Relaxed point defects in Ag2InTlS4 (I-4)

Each is one defect in a periodic cell, named by the atoms that it adds and removes. Nearby atoms may have rearranged, and its site needn't be the most stable one. Unless it was free, the lattice is the bulk crystal's, which may come from another functional.

One Ag vacancy (Ag15In8S32Tl8), relaxed in r2SCAN+rVV10:
63
Lattice="-11.7685 0 0 0 -11.7685 0 17.6527 17.6527 11.4385" pbc="T T T"
In -8.866 -8.855 0.016
Ag -5.884 -5.884 0
In -2.902 -2.913 0.016
Ag -5.884 0 0.006
S -1.414 -1.387 1.244
S 1.414 1.387 1.244
S -7.384 -7.404 1.392
S -1.477 -7.402 1.407
S -4.385 -4.365 1.392
S 1.477 -4.366 1.407
S -7.366 -1.515 1.412
S -4.402 1.515 1.412
Ag -0.075 -2.854 2.769
Tl -2.888 -0.045 2.789
Tl 2.888 0.045 2.789
Ag 0.075 2.854 2.769
Tl -2.929 -5.882 2.853
Tl 2.929 -5.886 2.853
Ag -5.872 -2.937 2.876
Ag -5.896 2.937 2.876
S -1.412 -4.407 4.302
S 4.449 -4.437 4.323
S 1.437 -1.458 4.299
S -4.423 -1.439 4.316
S 4.423 1.439 4.316
S -1.437 1.458 4.299
S -4.449 4.437 4.323
S 1.412 4.407 4.302
Ag 2.929 -2.939 5.715
In 0 0 5.696
In 5.884 0 5.719
Ag -2.929 2.939 5.715
Ag 2.945 2.956 5.724
In 0 5.884 5.719
In 5.884 5.884 5.743
Ag 8.824 8.813 5.724
S 1.447 1.436 7.116
S 7.323 1.462 7.122
S 4.426 4.448 7.139
S 10.291 4.472 7.136
S 1.477 7.296 7.136
S 7.343 7.321 7.139
S 4.446 10.307 7.122
S 10.322 10.333 7.116
Tl 5.929 2.996 8.649
Tl 11.767 2.955 8.586
Tl 5.839 8.772 8.649
Tl 11.77 8.813 8.586
Ag 2.947 11.756 8.562
Ag 8.822 11.78 8.562
Ag 8.738 5.809 8.669
Ag 3.03 5.959 8.669
S 13.286 4.407 10.032
S 10.251 7.361 10.032
S 7.399 10.287 10.027
S 13.288 10.269 10.046
S 4.37 13.25 10.027
S 10.249 13.268 10.046
S 7.271 4.47 10.194
S 4.497 7.298 10.194
In 14.739 8.787 11.423
Ag 5.884 11.768 11.432
In 8.798 14.75 11.423
